Relaxed point defects in BaGaSi (P-6m2)

Each is one defect in a periodic cell, named by the atoms that it adds and removes. Nearby atoms may have rearranged, and its site needn't be the most stable one. Unless it was free, the lattice is the bulk crystal's, which may come from another functional.

One Ba vacancy (Ba17Ga18Si18), relaxed in r2SCAN:
53
Lattice="0 0 10.3282 12.7025 0 0 -6.3513 11.0007 0" pbc="T T T"
Ba -2.065 3.585 0
Ba 2.065 3.585 0
Ba 6.351 3.667 0
Ba 0 7.334 0
Ba -4.279 7.42 0
Ba 4.279 7.42 0
Ba -2.214 10.996 0
Ba 2.214 10.996 0
Ga 4.231 2.443 2.524
Ga 8.472 2.443 2.524
Ga -2.122 6.109 2.522
Ga 2.122 6.109 2.522
Ga 6.351 6.116 2.524
Ga 0 9.784 2.522
Si 2.118 1.223 2.632
Si 6.351 1.223 2.601
Si 10.584 1.223 2.632
Si 0 4.877 2.584
Si 4.235 4.889 2.601
Si 8.468 4.889 2.601
Si -2.127 8.562 2.584
Si 2.127 8.562 2.584
Si 6.351 8.555 2.632
Ga 0 2.425 2.691
Ga -4.251 9.788 2.691
Ga 4.251 9.788 2.691
Ba 0 0 5.164
Ba 4.264 0.014 5.164
Ba 8.438 0.014 5.164
Ba 2.145 3.686 5.164
Ba 6.351 3.667 5.164
Ba 10.558 3.686 5.164
Ba 0 7.334 5.164
Ba 4.232 7.301 5.164
Ba 8.471 7.301 5.164
Ga 0 2.425 7.638
Ga -4.251 9.788 7.638
Ga 4.251 9.788 7.638
Si 2.118 1.223 7.696
Si 6.351 1.223 7.728
Si 10.584 1.223 7.696
Si 0 4.877 7.744
Si 4.235 4.889 7.728
Si 8.468 4.889 7.728
Si -2.127 8.562 7.744
Si 2.127 8.562 7.744
Si 6.351 8.555 7.696
Ga 4.231 2.443 7.804
Ga 8.472 2.443 7.804
Ga -2.122 6.109 7.806
Ga 2.122 6.109 7.806
Ga 6.351 6.116 7.804
Ga 0 9.784 7.806

One Ga vacancy (Ba18Ga17Si18), relaxed in r2SCAN:
53
Lattice="0 0 10.3282 12.7025 0 0 -6.3513 11.0007 0" pbc="T T T"
Ba 4.236 -0.001 0.019
Ba 8.467 -0.001 0.019
Ba 6.351 3.67 0.008
Ba 0 7.335 0.019
Ba 4.237 7.332 0.008
Ba 8.466 7.332 0.008
Ba 0 0.076 0.109
Ba -2.051 3.629 0.109
Ba 2.051 3.629 0.109
Si 2.114 1.224 2.582
Si 6.351 1.243 2.582
Si 10.588 1.224 2.582
Ga 4.231 2.399 2.582
Ga 8.471 2.399 2.582
Si 0 4.886 2.582
Si 4.219 4.88 2.582
Si 8.484 4.88 2.582
Ga -2.076 6.132 2.582
Ga 2.076 6.132 2.582
Ga 6.351 6.112 2.582
Si -2.135 8.546 2.582
Si 2.135 8.546 2.582
Si 6.351 8.574 2.582
Ga -4.197 9.804 2.582
Ga 0 9.778 2.582
Ga 4.197 9.804 2.582
Ba 4.236 -0.001 5.145
Ba 8.467 -0.001 5.145
Ba 0 0.076 5.055
Ba -2.051 3.629 5.055
Ba 2.051 3.629 5.055
Ba 0 7.335 5.145
Ba 6.351 3.67 5.157
Ba 4.237 7.332 5.157
Ba 8.466 7.332 5.157
Si 2.113 1.225 7.746
Si 6.351 1.229 7.746
Si 10.59 1.225 7.746
Ga 0 2.445 7.746
Ga 4.221 2.45 7.746
Ga 8.482 2.45 7.746
Si 0 4.884 7.746
Si 4.225 4.884 7.746
Si 8.477 4.884 7.746
Ga -2.115 6.097 7.746
Ga 2.115 6.097 7.746
Ga 6.351 6.112 7.746
Si -2.123 8.553 7.746
Si 2.123 8.553 7.746
Si 6.351 8.567 7.746
Ga -4.245 9.788 7.746
Ga 0 9.778 7.746
Ga 4.245 9.788 7.746

One Si vacancy (Ba18Ga18Si17), relaxed in r2SCAN:
53
Lattice="0 0 10.3282 12.7025 0 0 -6.3513 11.0007 0" pbc="T T T"
Ba 8.468 0.004 0.006
Ba -2.111 3.663 0.018
Ba 6.345 3.663 0.018
Ba -4.234 7.341 0.018
Ba -0.003 7.332 0.006
Ba 4.237 7.332 0.006
Ba 0.016 0.01 0.056
Ba 4.218 0.01 0.056
Ba 2.117 3.648 0.056
Si 6.344 1.24 2.582
Si 10.593 1.24 2.582
Ga 0.055 2.413 2.582
Ga 4.179 2.413 2.582
Ga 8.468 2.424 2.582
Si -0.011 4.874 2.582
Si 4.246 4.874 2.582
Si 8.468 4.889 2.582
Ga -2.099 6.122 2.582
Ga 2.117 6.113 2.582
Ga 6.333 6.122 2.582
Si -2.136 8.554 2.582
Si 2.117 8.556 2.582
Si 6.37 8.554 2.582
Ga -4.234 9.842 2.582
Ga 0.001 9.778 2.582
Ga 4.233 9.778 2.582
Ba 0.016 0.01 5.108
Ba 4.218 0.01 5.108
Ba 2.117 3.648 5.108
Ba -2.111 3.663 5.146
Ba 6.345 3.663 5.146
Ba -4.234 7.341 5.146
Ba 8.468 0.004 5.158
Ba -0.003 7.332 5.158
Ba 4.237 7.332 5.158
Si 2.117 1.222 7.746
Si 6.345 1.221 7.746
Si 10.591 1.221 7.746
Ga 0.005 2.442 7.746
Ga 4.229 2.442 7.746
Ga 8.468 2.443 7.746
Si 0.004 4.885 7.746
Si 4.23 4.885 7.746
Si 8.468 4.889 7.746
Ga -2.116 6.112 7.746
Ga 2.117 6.103 7.746
Ga 6.35 6.112 7.746
Si -2.119 8.562 7.746
Si 2.117 8.556 7.746
Si 6.353 8.562 7.746
Ga -4.234 9.784 7.746
Ga -0.007 9.782 7.746
Ga 4.241 9.782 7.746
